Relaxed structures from a DFT study of an O vacancy in a stack of amorphous HfO2 between W(110) electrodes

They can include metastable forms and reference structures, such as a clean host or a free molecule. Learned potentials proposed many of the starting structures, and made any amorphous part.

A periodic cell (Hf52O103W80), relaxed in r2SCAN:
235
Lattice="10.3903 0 0 -0.9665 10.9352 0 0.1414 0.2053 28.308" pbc="T T T"
W 7.074 8.722 0.042
W 2.574 1.908 0.114
W -0.099 2.689 0.122
W 4.927 3.961 0.091
W 7.387 5.955 0.117
W 4.463 9.458 0.131
W 1.803 10.142 0.109
W 7.889 0.522 0.151
W 5.185 1.226 0.171
W 6.135 5.002 2.243
W 3.483 5.716 2.223
W 0.82 6.393 2.165
W 8.58 7.057 2.242
W 5.89 7.738 2.237
W 0.554 9.121 2.192
W 8.321 9.773 2.247
W 3.969 0.237 2.327
W 1.302 0.913 2.281
W 9.029 1.587 2.285
W 6.405 2.296 2.296
W 3.74 2.98 2.288
W 1.063 3.653 2.266
W 8.804 4.328 2.283
W 3.221 8.415 2.261
W 5.653 10.472 2.305
W 7.839 0.579 4.523
W 5.176 1.261 4.531
W 2.512 1.952 4.523
W -0.132 2.621 4.519
W 7.592 3.312 4.527
W 4.94 3.996 4.507
W 2.273 4.69 4.473
W -0.376 5.355 4.489
W 7.348 6.045 4.472
W 4.696 6.718 4.479
W 2.019 7.423 4.48
W -0.627 8.093 4.468
W 7.106 8.779 4.481
W 4.446 9.456 4.503
W 1.772 10.151 4.511
W -0.864 10.829 4.513
W 3.732 2.966 6.745
W 8.815 4.333 6.711
W 3.479 5.72 6.732
W 0.835 6.415 6.705
W 8.553 7.068 6.681
W 5.888 7.735 6.703
W 3.21 8.444 6.726
W 8.313 9.822 6.732
W 5.655 10.503 6.722
W 3.953 0.249 6.761
W 1.304 0.932 6.796
W 9.035 1.621 6.788
W 6.411 2.277 6.797
W 1.103 3.652 6.751
W 6.166 4.994 6.772
W 0.585 9.129 6.756
W 4.93 3.999 8.899
W 2.313 4.768 8.874
W -0.388 5.369 8.876
W 7.379 5.98 8.889
W 4.636 6.848 8.892
W 9.632 7.988 8.866
W 7.122 8.794 8.856
W 4.541 9.5 8.901
W 7.833 0.558 9.045
W 5.119 1.255 8.987
W -0.073 2.752 8.98
W 2.064 7.43 9.013
W 1.779 10.137 8.974
W -0.83 10.846 8.969
W 2.582 1.958 9.086
W 7.699 3.266 9.206
O 5.682 5.563 10.168
O 1.086 2.459 10.74
O 1.786 8.723 10.722
O 8.286 8.532 10.813
O 3.985 1.714 10.929
O 7.904 0.551 11.118
O 7.618 3.08 11.216
O -0.664 10.957 11.259
Hf -0.139 8.967 11.403
Hf 9.444 1.856 11.547
Hf 3.665 9.135 11.561
Hf 6.656 9.48 11.639
Hf 6.011 1.771 11.75
Hf 0.343 5.362 11.655
Hf 2.223 1.232 11.937
O 5.396 7.895 12.098
O 2.252 5.484 12.152
Hf 5.469 5.816 12.167
O -0.344 7.118 12.436
O 4.963 10.553 12.445
O 5.425 3.677 12.559
O 9.779 3.723 12.561
O 7.286 5.661 12.584
O 2.232 10.503 12.621
O 2.984 7.985 13.172
O 2.521 2.67 13.319
O 0.262 1.392 13.409
O 7.562 1.811 13.36
Hf 7.726 3.9 13.545
O 7.353 10.106 13.497
O 0.063 9.463 13.552
O 5.074 1.493 13.851
Hf 2.477 6.134 14.037
O 0.488 5.325 14.066
O 4.54 5.586 14.056
Hf 2.131 9.378 14.291
Hf 4.246 3.23 14.411
Hf 0.693 3.317 14.415
Hf 9.058 10.632 14.422
Hf 6.574 0.348 14.497
Hf 9.648 7.097 14.461
O 8.295 5.669 14.87
O 1.224 7.558 14.895
O 9.087 3.268 15.036
O 6.284 3.783 15.073
O 4.095 9.885 15.099
O 2.487 4.355 15.159
O 8.889 8.736 15.462
O 8.521 0.139 15.876
Hf 5.449 6.004 15.929
O 3.47 7.082 15.908
O 6.084 7.954 15.884
O 3.362 2.027 16.022
O 0.724 0.663 16.093
O 1.624 9.548 16.285
O 6.328 1.305 16.474
O -0.295 6.485 16.529
O 0.513 3.589 16.576
O 4.515 4.29 16.643
Hf 9.098 4.748 16.563
Hf 4.287 8.751 16.784
Hf 7.547 9.022 16.941
Hf 1.395 7.488 17.041
Hf 2.6 0.574 17.13
O 7.031 5.196 17.07
Hf 6.245 3.211 17.156
Hf 9.593 1.287 17.253
Hf 2.536 3.914 17.281
O 8.355 2.917 17.592
O 5.797 9.655 17.788
O 3.341 10.514 17.758
O 2.043 5.793 17.901
O 5.116 6.659 17.984
O 1.975 2.22 18.211
O 8.383 10.431 18.241
O 7.877 7.632 18.286
Hf 5.971 0.487 18.439
O 3.047 8.124 18.398
O 5.139 2.303 18.621
O 0.56 8.175 18.722
O 9.002 5.302 18.789
Hf 6.746 5.998 19.035
O 3.539 4.294 19.14
O 1.196 10.965 19.166
O 9.891 1.631 19.334
O 6.767 3.991 19.43
Hf 3.42 6.326 19.523
Hf 9.447 7.304 19.633
Hf 8.925 3.487 19.718
Hf 2.566 9.616 19.724
O 7.409 0.918 19.776
O 0.644 3.74 19.962
Hf 1.582 1.845 20.182
O 4.14 10.788 20.201
Hf 8.159 10.778 20.315
Hf 4.872 3.53 20.427
O 5.208 5.841 20.487
O 9.134 9.019 20.673
O 7.566 6.831 20.787
O 3.929 8.151 20.936
O 3.432 2.048 20.991
O 2.343 5.866 21.093
O -0.231 6.425 21.234
O 6.528 9.61 21.305
O 0.558 0.373 21.375
O 9.03 4.202 21.51
O 1.638 9.4 21.508
Hf 6.445 0.543 21.678
O 6.171 2.522 21.745
Hf 0.877 4.773 21.724
Hf 5.759 7.709 21.742
O 8.53 1.078 22.041
O 1.307 2.734 22.267
O 4.233 4.022 22.399
Hf -0.233 9.327 22.414
O 4.669 0.187 22.748
Hf 8.536 5.883 22.678
Hf 10.219 1.436 23.046
O 6.475 6.126 23.003
Hf 3.088 9.226 23.028
Hf 3.466 2.149 23.142
O 9.286 7.732 23.237
O 4.908 8.459 23.433
Hf 5.969 4.063 23.467
O 0.027 5.264 23.629
O 7.936 4.056 23.724
O 9.137 10.483 23.758
O 1.138 8.807 23.9
O 2.08 0.943 24.133
O 5.259 2.288 24.321
O 10.145 2.531 24.709
O 2.814 3.497 24.718
O 2.145 6.489 24.807
Hf 0.241 7.076 24.816
O 6.364 10.918 24.914
O 3.14 9.677 24.983
O 8.639 6.132 25.079
O 5.464 4.857 25.224
Hf 9.148 4.157 25.435
O 6.986 8.444 25.423
Hf 1.136 10.182 25.637
Hf 3.479 5.342 25.657
Hf 5.032 9.219 25.65
Hf 8.189 10.107 25.735
Hf 6.427 1.541 25.818
Hf 1.529 2.35 25.842
Hf 6.716 6.478 25.832
O -0.501 8.822 25.888
O 4.717 7.148 25.991
O 0.428 0.404 26.171
O 7.635 3.105 26.153
O 2.862 0.904 26.703
O 0.5 4.207 26.668
O 4.438 11.011 26.77
O 0.511 6.944 26.999
W -0.544 8.381 28.135
W 7.738 3.446 28.236
W 4.759 6.997 28.214
W 0.189 0.205 28.266
W 2.493 4.748 28.279
W -0.266 5.523 28.277
W 2.156 7.581 28.275

A periodic cell (Hf52O103W80), relaxed in r2SCAN:
235
Lattice="10.3903 0 0 -0.9665 10.9352 0 0.1414 0.2053 28.308" pbc="T T T"
W 7.9 0.496 0.119
W 2.582 1.901 0.101
W -0.089 2.674 0.124
W 4.94 3.95 0.08
W 7.401 5.915 0.107
W 4.456 9.453 0.141
W 1.813 10.14 0.09
W 5.19 1.219 0.165
W 6.149 4.983 2.237
W 3.495 5.702 2.222
W 0.836 6.379 2.159
W 8.591 7.049 2.223
W 5.907 7.72 2.214
W 0.568 9.109 2.178
W 8.327 9.76 2.229
W 3.982 0.226 2.321
W 1.318 0.9 2.273
W 9.044 1.574 2.276
W 6.423 2.275 2.285
W 3.754 2.965 2.284
W 1.078 3.638 2.261
W 8.82 4.313 2.279
W 3.229 8.402 2.253
W 5.674 10.452 2.29
W 7.857 0.563 4.511
W 5.195 1.245 4.524
W 2.532 1.937 4.521
W -0.112 2.603 4.512
W 7.61 3.296 4.523
W 4.959 3.978 4.503
W 2.291 4.673 4.472
W -0.357 5.338 4.48
W 7.364 6.029 4.462
W 4.711 6.701 4.47
W 2.036 7.407 4.474
W -0.608 8.075 4.451
W 7.123 8.759 4.465
W 4.464 9.439 4.493
W 1.792 10.136 4.504
W -0.843 10.811 4.497
W 3.756 2.947 6.747
W 8.841 4.31 6.705
W 3.499 5.705 6.736
W 0.859 6.397 6.698
W 8.579 7.042 6.666
W 5.901 7.711 6.687
W 3.231 8.428 6.727
W 0.611 9.113 6.744
W 8.346 9.803 6.697
W 5.672 10.486 6.706
W 3.977 0.234 6.76
W 1.33 0.916 6.791
W 9.062 1.601 6.78
W 6.434 2.259 6.797
W 1.126 3.633 6.752
W 6.189 4.973 6.771
W 9.672 7.962 8.85
W 7.137 8.778 8.778
W 4.957 3.978 8.902
W 2.339 4.759 8.878
W -0.355 5.343 8.885
W 7.413 5.933 8.882
W 4.657 6.831 8.909
W 4.554 9.481 8.913
W 7.875 0.516 9.025
W 5.149 1.224 8.998
W -0.034 2.737 8.993
W 2.074 7.419 9.036
W 1.801 10.106 8.981
W -0.807 10.832 8.957
W 2.615 1.932 9.1
W 7.729 3.237 9.199
O 5.721 5.538 10.18
O 8.258 8.262 10.556
O 1.141 2.439 10.764
O 1.69 8.758 10.778
O 4.03 1.729 10.926
O 7.936 0.473 11.104
O 7.655 3.012 11.218
O -0.556 10.948 11.157
Hf 9.482 1.79 11.537
Hf -0.366 8.912 11.46
Hf 3.629 9.034 11.522
Hf 6.68 9.345 11.49
Hf 6.084 1.702 11.721
Hf 0.319 5.269 11.681
Hf 2.287 1.138 11.933
O 5.438 7.78 12.034
O 2.224 5.437 12.151
Hf 5.554 5.739 12.195
O -0.372 7.046 12.464
O 5.538 3.61 12.614
O 5.224 10.367 12.649
O 2.511 10.5 12.614
O 9.769 3.623 12.66
O 7.362 5.566 12.66
O 8.211 9.538 12.86
O 3.068 7.91 13.192
O 7.626 1.674 13.335
O 2.528 2.604 13.334
O 0.307 1.315 13.358
O 0.357 9.566 13.501
Hf 7.725 3.759 13.61
O 5.062 1.453 13.813
Hf 2.47 6.083 14.026
O 0.506 5.233 14.084
O 4.559 5.53 14.077
Hf 2.234 9.334 14.284
Hf 9.189 10.496 14.297
Hf 0.719 3.207 14.448
Hf 4.253 3.192 14.445
Hf 6.474 0.303 14.467
Hf 9.63 6.952 14.469
O 8.378 5.433 14.9
O 1.203 7.517 14.86
O 6.309 3.566 15.14
O 9.107 2.937 15.212
O 2.516 4.303 15.161
O 4.106 9.905 15.199
O 8.972 8.657 15.437
O 7.453 10.811 15.475
O 6.057 7.963 15.84
O 3.432 7.098 15.929
O 3.426 1.911 15.953
Hf 5.356 6.06 15.976
O 0.577 0.761 16.094
O 1.624 9.553 16.266
O -0.317 6.478 16.539
O 0.562 3.723 16.589
O 4.504 4.282 16.65
O 6.8 1.323 16.701
Hf 9.146 4.72 16.654
Hf 9.154 1.329 16.893
Hf 4.234 8.763 16.885
Hf 7.53 8.986 16.856
Hf 1.337 7.529 17.027
Hf 2.499 0.599 17.099
O 6.969 5.253 17.065
Hf 6.251 3.271 17.239
Hf 2.531 4.025 17.32
O 8.354 3.054 17.701
O 5.767 9.601 17.822
O 3.324 10.581 17.779
O 2.013 5.866 17.965
O 5.055 6.748 17.978
O 8.152 10.55 18.065
O 2.136 2.3 18.224
O 7.842 7.659 18.268
Hf 6.012 0.47 18.48
O 2.97 8.189 18.478
O 5.121 2.275 18.602
O 0.434 8.237 18.627
O 8.971 5.338 18.81
Hf 6.704 6.058 19.046
O 1.126 10.993 19.127
O 3.597 4.404 19.168
O 9.909 1.658 19.252
O 6.689 4.049 19.428
Hf 3.388 6.408 19.6
Hf 9.411 7.336 19.631
Hf 8.942 3.485 19.732
Hf 2.553 9.738 19.747
O 7.401 1.013 19.821
O 0.627 3.79 19.939
Hf 1.541 1.888 20.128
O 4.164 10.828 20.241
Hf 8.179 10.879 20.21
Hf 4.838 3.458 20.42
O 5.204 6.049 20.501
O 9.103 9.095 20.608
O 7.575 6.87 20.795
O 3.415 2.023 20.971
O 3.867 8.249 21.061
O 2.333 5.902 21.153
O -0.219 6.508 21.242
O 0.551 0.417 21.341
O 6.519 9.653 21.296
O 9.039 4.264 21.51
O 1.597 9.479 21.496
Hf 6.479 0.555 21.735
Hf 0.844 4.814 21.737
O 6.176 2.541 21.76
Hf 5.759 7.769 21.765
O 8.559 1.124 22.016
O 1.309 2.782 22.234
O 4.227 4.029 22.36
Hf -0.277 9.357 22.373
Hf 8.509 5.934 22.674
O 4.654 0.208 22.764
Hf 10.246 1.479 23.022
O 6.457 6.17 23.008
Hf 3.071 9.236 23
Hf 3.466 2.153 23.135
O 9.221 7.789 23.236
Hf 5.954 4.089 23.455
O 4.932 8.514 23.484
O 0.005 5.306 23.629
O 7.916 4.094 23.71
O 9.129 10.524 23.739
O 1.109 8.825 23.858
O 2.056 0.973 24.107
O 5.26 2.31 24.316
O 10.138 2.561 24.689
O 2.813 3.518 24.702
O 2.126 6.517 24.815
Hf 0.222 7.117 24.81
O 6.333 10.907 24.842
O 3.106 9.67 24.979
O 8.613 6.172 25.073
O 5.452 4.874 25.219
Hf 9.131 4.191 25.416
Hf 4.989 9.236 25.644
Hf 1.125 10.198 25.616
Hf 3.466 5.364 25.654
O 7.009 8.512 25.724
Hf 8.189 10.189 25.678
Hf 6.438 1.541 25.809
Hf 1.527 2.379 25.831
Hf 6.703 6.48 25.864
O -0.514 8.853 25.873
O 4.71 7.164 25.994
O 7.652 3.098 26.139
O 0.429 0.433 26.165
O 2.863 0.917 26.677
O 0.469 4.182 26.652
O 4.444 11.007 26.757
O 0.491 6.945 26.98
W -0.525 8.37 28.147
W 7.746 3.425 28.231
W 4.759 6.979 28.23
W 2.514 4.748 28.284
W -0.244 5.508 28.271
W 2.16 7.569 28.261
W 7.217 8.892 28.279
W -0.764 11.123 28.264

A periodic cell (Hf52O103W80), relaxed in HSE06:
235
Lattice="10.3903 0 0 -0.9665 10.9352 0 0.1414 0.2053 28.308" pbc="T T T"
W 7.894 0.501 0.147
W 2.576 1.896 0.121
W -0.104 2.692 0.126
W 4.914 3.95 0.108
W 7.395 5.915 0.14
W 1.806 10.145 0.126
W 5.185 1.215 0.191
W 4.448 9.462 0.162
W 6.131 4.987 2.247
W 3.479 5.71 2.228
W 0.823 6.385 2.164
W 8.575 7.058 2.242
W 5.895 7.726 2.226
W 0.551 9.116 2.191
W 8.314 9.764 2.245
W 3.967 0.233 2.333
W 1.302 0.906 2.284
W 9.027 1.578 2.284
W 6.409 2.28 2.294
W 3.738 2.976 2.29
W 1.06 3.645 2.266
W 8.807 4.319 2.292
W 3.219 8.408 2.269
W 5.664 10.455 2.303
W 7.84 0.571 4.516
W 5.178 1.252 4.525
W 2.512 1.945 4.519
W -0.13 2.611 4.514
W 7.592 3.306 4.521
W 4.94 3.986 4.499
W 2.271 4.683 4.47
W -0.375 5.347 4.484
W 7.346 6.042 4.465
W 4.699 6.709 4.473
W 2.017 7.417 4.477
W -0.626 8.084 4.46
W 7.107 8.771 4.473
W 4.448 9.447 4.494
W 1.772 10.146 4.511
W -0.863 10.819 4.502
W 3.953 0.241 6.749
W 3.734 2.958 6.734
W 1.103 3.641 6.739
W 8.817 4.329 6.693
W 3.478 5.71 6.719
W 0.836 6.411 6.694
W 8.553 7.066 6.67
W 5.886 7.728 6.69
W 3.213 8.437 6.715
W 0.586 9.124 6.745
W 8.316 9.813 6.717
W 5.655 10.497 6.711
W 1.301 0.925 6.788
W 9.034 1.616 6.774
W 6.412 2.272 6.784
W 6.169 4.988 6.764
W 2.318 4.758 8.85
W -0.393 5.367 8.841
W 7.123 8.792 8.837
W 4.928 3.998 8.88
W 7.376 5.981 8.869
W 4.647 6.843 8.876
W 9.624 7.984 8.861
W 4.546 9.489 8.88
W -0.83 10.836 8.948
W 7.838 0.552 9.02
W 5.11 1.253 8.969
W -0.071 2.752 8.962
W 2.071 7.428 8.989
W 1.776 10.126 8.957
W 2.582 1.946 9.07
W 7.7 3.259 9.195
O 5.693 5.56 10.142
O 1.084 2.439 10.714
O 1.794 8.715 10.694
O 8.287 8.521 10.77
O 3.978 1.703 10.896
O 7.899 0.553 11.097
O 7.615 3.071 11.185
O -0.677 10.95 11.244
Hf -0.132 8.969 11.379
Hf 9.441 1.851 11.524
Hf 3.665 9.126 11.544
Hf 0.318 5.374 11.636
Hf 6.663 9.485 11.609
Hf 6.012 1.768 11.719
Hf 2.223 1.214 11.901
O 2.222 5.486 12.136
Hf 5.471 5.814 12.147
O 5.402 7.896 12.084
O -0.355 7.131 12.429
O 4.969 10.545 12.43
O 5.413 3.675 12.538
O 9.775 3.721 12.547
O 7.278 5.646 12.58
O 2.233 10.487 12.596
O 2.979 7.983 13.16
O 7.553 1.814 13.333
O 2.511 2.645 13.304
O 0.244 1.389 13.4
Hf 7.721 3.895 13.544
O 0.069 9.474 13.548
O 7.355 10.109 13.475
O 5.072 1.489 13.829
O 0.479 5.327 14.047
O 4.531 5.59 14.037
Hf 2.467 6.133 14.014
Hf 2.126 9.371 14.276
Hf 4.237 3.223 14.38
Hf 0.685 3.315 14.385
Hf 9.051 10.626 14.411
Hf 6.568 0.345 14.467
Hf 9.645 7.088 14.455
O 8.296 5.662 14.866
O 1.221 7.558 14.885
O 9.083 3.266 15.027
O 6.274 3.772 15.057
O 2.482 4.348 15.129
O 4.094 9.89 15.088
O 8.872 8.729 15.445
O 8.521 0.131 15.863
Hf 5.422 6.014 15.928
O 3.466 7.089 15.902
O 6.067 7.958 15.887
O 3.347 2.028 16.02
O 0.718 0.644 16.105
O 1.659 9.537 16.282
O 6.334 1.305 16.469
O -0.293 6.479 16.508
O 0.513 3.585 16.553
O 4.509 4.285 16.622
Hf 9.097 4.746 16.554
Hf 4.267 8.767 16.778
Hf 7.534 9.025 16.93
Hf 1.389 7.484 17.035
Hf 2.596 0.572 17.132
Hf 6.241 3.214 17.131
O 7.017 5.194 17.062
Hf 9.583 1.285 17.248
Hf 2.536 3.903 17.255
O 8.353 2.927 17.595
O 5.784 9.658 17.774
O 3.341 10.524 17.77
O 2.052 5.787 17.879
O 5.102 6.652 17.972
O 1.976 2.221 18.207
O 8.358 10.441 18.237
O 7.867 7.64 18.283
Hf 5.979 0.494 18.434
O 3.039 8.129 18.42
O 5.165 2.316 18.619
O 0.531 8.159 18.697
O 8.995 5.314 18.785
Hf 6.739 6.006 19.027
O 3.55 4.292 19.127
O 1.205 10.973 19.172
O 9.889 1.639 19.328
O 6.776 4.013 19.46
Hf 3.409 6.309 19.503
Hf 9.428 7.319 19.644
Hf 8.923 3.506 19.717
Hf 2.578 9.633 19.743
O 7.409 0.914 19.779
O 0.638 3.743 19.965
Hf 1.585 1.858 20.181
O 4.149 10.802 20.196
Hf 8.16 10.794 20.317
Hf 4.878 3.532 20.434
O 5.197 5.88 20.476
O 9.141 9.04 20.683
O 7.558 6.85 20.778
O 3.43 2.067 21.003
O 3.914 8.193 21.018
O 2.336 5.866 21.074
O -0.239 6.445 21.245
O 6.532 9.62 21.317
O 0.558 0.393 21.384
O 9.044 4.216 21.516
O 1.636 9.42 21.519
Hf 6.446 0.541 21.678
O 6.168 2.518 21.748
Hf 0.865 4.787 21.722
Hf 5.765 7.715 21.758
O 8.536 1.089 22.037
O 1.301 2.752 22.266
O 4.261 4.027 22.411
Hf -0.229 9.345 22.424
O 4.68 0.173 22.749
Hf 8.545 5.895 22.693
Hf 10.221 1.472 23.04
O 6.487 6.123 22.99
Hf 3.106 9.209 23.024
Hf 3.489 2.161 23.159
O 9.275 7.757 23.257
Hf 5.99 4.062 23.487
O 4.95 8.465 23.475
O 0.03 5.293 23.634
O 7.956 4.07 23.741
O 9.144 10.52 23.766
O 1.141 8.812 23.901
O 2.1 0.961 24.154
O 5.285 2.287 24.328
O 10.158 2.544 24.725
O 2.829 3.504 24.722
O 2.139 6.499 24.84
Hf 0.234 7.093 24.835
O 6.357 10.882 24.915
O 3.142 9.664 24.983
O 8.633 6.143 25.094
O 5.468 4.876 25.229
Hf 9.151 4.162 25.466
Hf 3.487 5.357 25.667
Hf 5.008 9.225 25.693
Hf 1.155 10.18 25.652
Hf 8.214 10.17 25.717
Hf 6.449 1.52 25.843
Hf 1.547 2.35 25.849
O 7.022 8.5 25.786
Hf 6.724 6.467 25.903
O -0.492 8.837 25.902
O 4.732 7.15 26.022
O 0.453 0.408 26.185
O 7.628 3.113 26.158
O 2.864 0.889 26.727
O 0.525 4.223 26.705
O 4.432 11.012 26.777
O 0.508 6.951 27.028
W 7.746 3.429 28.236
W -0.525 8.377 28.168
W 2.473 4.72 28.274
W -0.268 5.518 28.291
W 4.741 6.982 28.253
W 2.151 7.584 28.282
W 7.207 8.896 28.297
W -0.775 11.136 28.276

A periodic cell (Hf52O103W80), relaxed in HSE06:
235
Lattice="10.3903 0 0 -0.9665 10.9352 0 0.1414 0.2053 28.308" pbc="T T T"
W 2.573 1.857 0.131
W -0.104 2.652 0.135
W 4.917 3.915 0.108
W 7.395 5.871 0.144
W 1.805 10.111 0.125
W 7.896 0.459 0.154
W 5.18 1.181 0.195
W 4.445 9.427 0.167
W 3.476 5.661 2.238
W 0.814 6.338 2.173
W 8.571 7.011 2.246
W 5.89 7.68 2.227
W 0.548 9.069 2.195
W 3.962 0.184 2.338
W 1.299 0.861 2.291
W 9.025 1.53 2.288
W 6.404 2.235 2.296
W 3.734 2.932 2.3
W 1.054 3.6 2.272
W 8.799 4.269 2.297
W 6.126 4.944 2.254
W 3.209 8.357 2.271
W 8.311 9.716 2.25
W 5.659 10.407 2.304
W 7.839 0.521 4.512
W 5.171 1.201 4.53
W 2.501 1.895 4.523
W -0.134 2.558 4.522
W 7.587 3.256 4.517
W 4.933 3.931 4.514
W 2.262 4.634 4.479
W -0.38 5.295 4.493
W 7.34 5.989 4.47
W 4.691 6.656 4.485
W 2.01 7.365 4.49
W -0.633 8.035 4.473
W 7.104 8.714 4.471
W 4.439 9.393 4.495
W 1.762 10.093 4.518
W -0.868 10.766 4.509
W 3.925 0.194 6.748
W 1.093 3.581 6.748
W 8.811 4.273 6.694
W 3.469 5.654 6.739
W 0.826 6.358 6.709
W 8.543 7.011 6.678
W 5.88 7.666 6.69
W 3.191 8.382 6.728
W 8.301 9.755 6.725
W 5.653 10.421 6.686
W 1.299 0.87 6.804
W 9.028 1.552 6.774
W 6.403 2.219 6.794
W 3.721 2.912 6.753
W 6.163 4.931 6.782
W 0.575 9.071 6.764
W -0.417 5.303 8.844
W 7.08 8.733 8.845
W 4.519 9.431 8.819
W 5.164 1.155 8.891
W 2.269 4.723 8.857
W 7.334 5.898 8.878
W 4.632 6.74 8.872
W 9.605 7.923 8.874
W -0.846 10.789 8.943
W -0.062 2.69 8.989
W 4.808 3.883 8.972
W 2.044 7.398 9.038
W 1.784 10.112 9.042
W 7.818 0.47 9.052
W 2.558 1.815 9.168
W 7.729 3.206 9.15
O 5.678 5.483 10.176
O 4.348 2.233 10.481
O 8.226 8.389 10.636
O 1.763 8.783 10.725
O 1.115 2.336 10.794
O 7.948 0.477 11.099
O 7.57 3.025 11.11
O -0.801 10.922 11.184
Hf -0.33 8.891 11.447
Hf 9.391 1.875 11.538
Hf 3.743 9.149 11.53
Hf 0.389 5.308 11.631
Hf 6.05 1.698 11.721
Hf 6.842 9.411 11.853
O 5.488 7.891 12.104
Hf 1.928 0.917 12.164
O 2.287 5.416 12.168
Hf 5.508 5.817 12.168
O 5.046 10.533 12.293
O -0.213 7.074 12.406
O 2.553 10.613 12.517
O 5.478 3.697 12.599
O 9.741 3.737 12.552
O 7.33 5.649 12.563
O 3.027 8.013 13.12
O 7.581 1.843 13.296
O 0.111 1.383 13.369
O 2.449 2.479 13.368
O 0.42 10.024 13.429
Hf 7.687 3.907 13.58
O 7.028 10.148 13.742
O 5.089 1.495 13.756
O 0.489 5.323 14.049
O 4.546 5.633 14.049
Hf 2.458 6.183 14.01
Hf 2.249 9.458 14.236
Hf 4.228 3.213 14.337
Hf 8.953 10.455 14.258
Hf 0.669 3.307 14.394
Hf 9.584 7.064 14.384
Hf 6.576 0.459 14.598
O 1.171 7.675 14.778
O 8.251 5.649 14.873
O 9.077 3.268 15.052
O 6.248 3.722 15.096
O 2.506 4.351 15.092
O 4.171 9.963 15.109
O 8.986 8.769 15.45
O 8.6 0.169 15.881
Hf 5.406 6.079 15.932
O 3.443 7.158 15.878
O 6.085 7.998 15.903
O 3.481 2.073 16.038
O 0.825 0.711 16.135
O 1.809 9.563 16.267
O -0.278 6.485 16.43
O 6.396 1.349 16.53
O 0.53 3.608 16.549
Hf 9.098 4.77 16.56
O 4.517 4.39 16.693
Hf 4.257 8.819 16.815
Hf 7.564 9.082 16.909
Hf 1.364 7.549 16.968
Hf 2.651 0.63 17.127
O 7.007 5.247 17.061
Hf 9.652 1.321 17.198
Hf 6.225 3.28 17.173
Hf 2.551 3.972 17.248
O 8.37 2.967 17.609
O 5.814 9.697 17.779
O 3.402 10.576 17.816
O 2.056 5.853 17.851
O 5.084 6.753 17.978
O 2.055 2.282 18.213
O 8.373 10.485 18.241
O 7.861 7.685 18.272
Hf 6.052 0.537 18.467
O 2.999 8.188 18.451
O 0.444 8.199 18.582
O 5.17 2.336 18.65
O 9.003 5.351 18.768
Hf 6.724 6.07 19.019
O 3.545 4.35 19.149
O 1.236 11.015 19.166
O 9.937 1.673 19.32
O 6.756 4.068 19.436
Hf 3.398 6.363 19.498
Hf 9.425 7.348 19.62
Hf 8.935 3.529 19.694
O 7.459 0.996 19.824
Hf 2.639 9.717 19.764
O 0.647 3.788 19.95
Hf 1.601 1.896 20.164
O 4.217 10.857 20.228
Hf 8.203 10.837 20.305
Hf 4.877 3.559 20.43
O 5.193 5.959 20.475
O 9.155 9.067 20.673
O 7.564 6.884 20.774
O 3.45 2.085 21.006
O 2.338 5.927 21.083
O 3.932 8.268 21.056
O -0.227 6.491 21.236
O 6.556 9.658 21.329
O 0.588 0.411 21.378
O 9.041 4.261 21.49
O 1.653 9.461 21.516
Hf 6.498 0.585 21.716
Hf 0.871 4.825 21.703
O 6.19 2.569 21.758
Hf 5.785 7.753 21.765
O 8.575 1.116 22.077
O 1.319 2.785 22.253
O 4.262 4.049 22.416
Hf -0.213 9.343 22.408
Hf 8.553 5.918 22.679
O 4.7 0.201 22.762
Hf 10.276 1.476 23.048
O 6.499 6.14 22.99
Hf 3.125 9.233 23.014
Hf 3.504 2.175 23.151
O 9.275 7.771 23.264
Hf 6.006 4.076 23.472
O 4.971 8.484 23.498
O 0.038 5.309 23.62
O 7.972 4.086 23.74
O 9.177 10.513 23.768
O 1.16 8.803 23.889
O 2.098 0.973 24.143
O 5.303 2.298 24.326
O 10.181 2.552 24.729
O 2.844 3.5 24.734
Hf 0.243 7.089 24.83
O 2.146 6.488 24.864
O 6.364 10.873 24.919
O 3.147 9.67 24.987
O 8.648 6.147 25.108
O 5.483 4.87 25.229
Hf 9.154 4.159 25.459
Hf 1.158 10.175 25.636
Hf 3.5 5.346 25.673
Hf 5.01 9.212 25.686
Hf 8.227 10.158 25.7
Hf 6.443 1.515 25.843
O 7.033 8.496 25.827
Hf 1.563 2.348 25.856
Hf 6.735 6.456 25.906
O -0.48 8.824 25.901
O 4.742 7.138 26.027
O 0.455 0.397 26.191
O 7.656 3.077 26.156
O 2.872 0.867 26.724
O 0.521 4.189 26.717
O 4.451 10.986 26.788
O 0.5 6.917 27.032
W 7.746 3.388 28.243
W -0.522 8.34 28.17
W 2.48 4.684 28.284
W -0.267 5.484 28.297
W 4.744 6.945 28.259
W 2.159 7.546 28.289
W 7.209 8.858 28.29
W -0.773 11.096 28.279
